Relaxed surfaces of ZnGaAsS (R3m)

Miller indices refer to the conventional cell with roughly a = 3.9 Å, c = 19.1 Å. A slab's termination, or an adsorbate's site, needn't be the most stable one. Unless it was free, the lattice is the bulk crystal's, which may come from another functional.

A (11-20) slab (7 As, 7 Ga, 7 S and 7 Zn atoms), relaxed in r2SCAN+rVV10:
28
Lattice="6.7503 0 0 -2.2617 6.3786 0 0 0 25.662" pbc="T T F"
As 2.087 5.665 6.61
S 0.03 2.372 7.016
Ga 2.006 3.424 7.37
Zn 6.434 0.113 7.474
Ga 1.135 6.283 8.774
As 3.433 2.322 8.915
Zn -1.053 3.166 8.929
S -1.089 5.535 8.987
As 2.241 5.548 10.828
S 0.061 2.354 10.898
Ga 2.268 3.139 10.883
Zn -2.216 6.345 10.922
As 3.419 2.342 12.831
Zn -1.051 3.151 12.831
S -1.086 5.535 12.831
Ga 1.125 6.316 12.831
Zn -2.216 6.345 14.74
S 0.061 2.354 14.764
Ga 2.268 3.139 14.779
As 2.241 5.548 14.834
As 3.433 2.322 16.747
Zn -1.053 3.166 16.733
S -1.089 5.535 16.675
Ga 1.135 6.283 16.888
Zn 6.434 0.113 18.188
Ga 2.006 3.424 18.292
S 0.03 2.372 18.646
As 2.087 5.665 19.052

A (01-18) slab (7 As, 7 Ga, 7 S and 7 Zn atoms), relaxed in r2SCAN+rVV10 with the first 12 atoms held:
28
Lattice="3.9073 0 0 0 11.041 0 0 0 25.6824" pbc="T T F"
As 1.954 1.332 10.884
Zn 0 5.492 10.913
S 1.954 6.867 10.906
Ga 0 10.982 10.87
Ga 1.954 8.217 12.82
As 0 9.607 12.834
Zn 1.954 2.727 12.863
S 0 4.102 12.856
S 1.954 1.336 14.806
Ga 0 5.451 14.77
As 1.954 6.842 14.784
Zn 0 11.002 14.813
As 1.954 7.145 6.642
S 1.954 1.298 7.011
Ga 0 5.951 7.302
Zn 0 0.25 7.556
Ga 1.954 2.726 8.878
As 0 4.132 8.886
Zn 1.954 8.149 8.853
S 0 9.546 9.027
S 0 9.588 16.71
Ga 1.954 2.657 16.802
As 0 4.069 16.767
Zn 1.954 8.194 16.804
Ga 0 0.221 18.235
Zn 0 5.949 18.278
S 1.954 7.038 18.795
As 1.954 1.374 18.931
